Relaxed surfaces of Nb2S (Cmcm)

Miller indices refer to the conventional cell with roughly a = 3.3 Å, b = 5.3 Å, c = 11.4 Å. A slab's termination, or an adsorbate's site, needn't be the most stable one. Unless it was free, the lattice is the bulk crystal's, which may come from another functional.

A (001) slab (8 Nb and 4 S atoms), relaxed in r2SCAN+D4:
12
Lattice="3.3079 0 0 0 5.2761 0 0 0 26.2316" pbc="T T F"
S 0 0.407 7.515
Nb 1.654 1.341 9.114
Nb 0 3.921 9.183
Nb 0 1.338 11.388
Nb 1.654 3.996 11.376
S 1.654 2.187 13.091
S 0 4.825 13.141
Nb 1.654 3.976 14.844
Nb 0 1.358 14.856
Nb 1.654 1.283 17.049
Nb 0 3.979 17.118
S 1.654 3.045 18.716

A (001) slab (4 Nb and 2 S atoms), relaxed in r2SCAN+D4 with the first 2 atoms held:
6
Lattice="3.1137 0 0 -1.3565 2.8026 0 0 0 24.504" pbc="T T F"
Nb 2.022 0.685 11.388
S -0.92 2.529 13.116
S 2.855 0.162 7.46
Nb -0.099 2.014 9.055
Nb 2.043 0.671 14.906
Nb -0.198 2.076 16.997

A (010) slab (20 Nb and 10 S atoms), relaxed in r2SCAN+D4:
30
Lattice="3.3079 0 0 0 11.4516 0 0 0 26.9391" pbc="T T F"
S 0 8.589 7.113
Nb 1.654 6.992 8.288
Nb 1.654 10.185 8.288
Nb 0 0.972 8.526
S 1.654 2.863 8.506
Nb 0 4.754 8.526
S 1.654 8.589 10.086
Nb 1.654 1.094 10.761
Nb 1.654 4.632 10.761
Nb 0 6.902 10.937
Nb 0 10.275 10.937
S 0 2.863 11.534
S 0 8.589 12.764
Nb 0 1.144 13.351
Nb 0 4.582 13.351
Nb 1.654 6.87 13.588
Nb 1.654 10.308 13.588
S 1.654 2.863 14.175
S 1.654 8.589 15.405
Nb 1.654 1.176 16.002
Nb 1.654 4.549 16.002
Nb 0 6.82 16.178
Nb 0 10.358 16.178
S 0 2.863 16.853
Nb 1.654 6.698 18.413
S 0 8.589 18.433
Nb 1.654 10.48 18.413
Nb 0 1.266 18.652
Nb 0 4.46 18.652
S 1.654 2.863 19.826

A (021) slab (20 Nb and 10 S atoms), relaxed in r2SCAN+D4 with the first 12 atoms held:
30
Lattice="3.3079 0 0 -1.6539 11.7515 0 0 0 26.858" pbc="T T F"
Nb 0 4.184 11.187
S 0 8.254 11.331
S 1.654 2.313 11.612
Nb 1.654 6.383 11.756
Nb 1.654 9.75 12.531
Nb 1.654 0.225 12.982
Nb 1.654 3.592 13.758
S 1.654 7.662 13.902
S 0 1.721 14.182
Nb 0 5.791 14.327
Nb 0 9.158 15.102
Nb 1.654 11.384 15.553
Nb 1.654 10.963 7.72
Nb 1.654 1.223 8.142
S 1.654 8.626 8.367
S 0 2.97 8.808
Nb 1.654 4.803 8.991
Nb 0 6.983 9.287
Nb 0 10.233 9.845
Nb 0 0.8 10.427
Nb 0 2.97 16.313
S 0 7.092 16.493
S 1.654 1.126 16.768
Nb 1.654 5.206 16.94
Nb 1.654 8.598 17.561
Nb 0 10.854 18.107
Nb 1.654 2.302 18.865
Nb 0 4.613 19.117
S 1.654 6.48 19.217
S 0 0.451 19.594

A (011) slab (20 Nb and 10 S atoms), relaxed in r2SCAN+D4:
30
Lattice="3.3079 0 0 0 12.6086 0 0 0 25.369" pbc="T T F"
S 1.654 6.086 7.239
Nb 0 7.877 7.69
Nb 0 1.732 7.811
S 0 11.873 7.925
Nb 1.654 10.042 8.448
Nb 1.654 3.733 8.455
Nb 1.654 0.575 9.731
Nb 1.654 6.892 9.736
S 0 4.98 9.834
S 1.654 10.885 10.705
Nb 0 2.682 10.792
Nb 0 8.982 10.797
S 1.654 3.914 12.241
Nb 0 5.831 12.167
Nb 0 12.139 12.205
S 0 9.799 13.128
Nb 1.654 1.574 13.164
Nb 1.654 7.882 13.202
Nb 1.654 4.731 14.572
Nb 1.654 11.031 14.577
S 0 2.828 14.664
S 1.654 8.732 15.535
Nb 0 0.528 15.638
Nb 0 6.821 15.633
Nb 0 3.671 16.921
Nb 0 9.98 16.914
S 1.654 1.839 17.444
Nb 1.654 11.98 17.558
Nb 1.654 5.836 17.679
S 0 7.626 18.13

A (021) slab (40 Nb and 20 S atoms), relaxed in r2SCAN+D4:
60
Lattice="3.3079 0 0 0 23.503 0 0 0 28.0844" pbc="T T F"
Nb 0 22.856 7.774
S 0 3.309 8.259
S 0 20.432 8.303
S 1.654 9.075 8.545
Nb 1.654 1.336 8.561
S 1.654 14.546 8.875
Nb 0 16.409 8.945
Nb 1.654 5.019 8.962
Nb 1.654 18.691 9.209
Nb 0 7.244 9.256
Nb 1.654 21.896 9.811
Nb 0 10.304 10.103
Nb 0 0.647 10.615
Nb 1.654 12.52 10.588
Nb 0 4.241 11.031
Nb 1.654 15.872 11.134
S 1.654 19.918 11.279
S 0 8.255 11.414
S 1.654 2.32 11.464
S 0 14.015 11.618
Nb 1.654 6.408 11.827
Nb 0 18.1 11.755
Nb 0 21.432 12.472
Nb 1.654 9.74 12.644
Nb 1.654 0.181 12.93
Nb 0 11.984 13.052
Nb 1.654 3.62 13.623
Nb 0 15.35 13.719
S 0 19.364 13.87
S 1.654 7.602 14
S 0 1.78 14.085
S 1.654 13.522 14.214
Nb 1.654 17.536 14.366
Nb 0 5.762 14.461
Nb 1.654 20.901 15.032
Nb 0 9.202 15.154
Nb 0 23.146 15.441
Nb 1.654 11.454 15.613
Nb 0 2.975 16.257
Nb 1.654 14.786 16.33
S 1.654 18.871 16.467
S 0 7.063 16.62
S 1.654 1.128 16.67
S 0 12.967 16.806
Nb 0 17.014 16.95
Nb 1.654 5.142 17.053
Nb 1.654 8.736 17.469
Nb 0 20.366 17.497
Nb 1.654 22.582 17.982
Nb 0 10.99 18.273
Nb 1.654 2.139 18.828
Nb 0 14.195 18.875
Nb 0 4.363 19.122
Nb 1.654 16.477 19.14
S 0 18.34 19.209
S 0 0.307 19.539
Nb 0 8.046 19.524
S 1.654 6.073 19.826
S 1.654 12.454 19.781
Nb 1.654 10.03 20.31
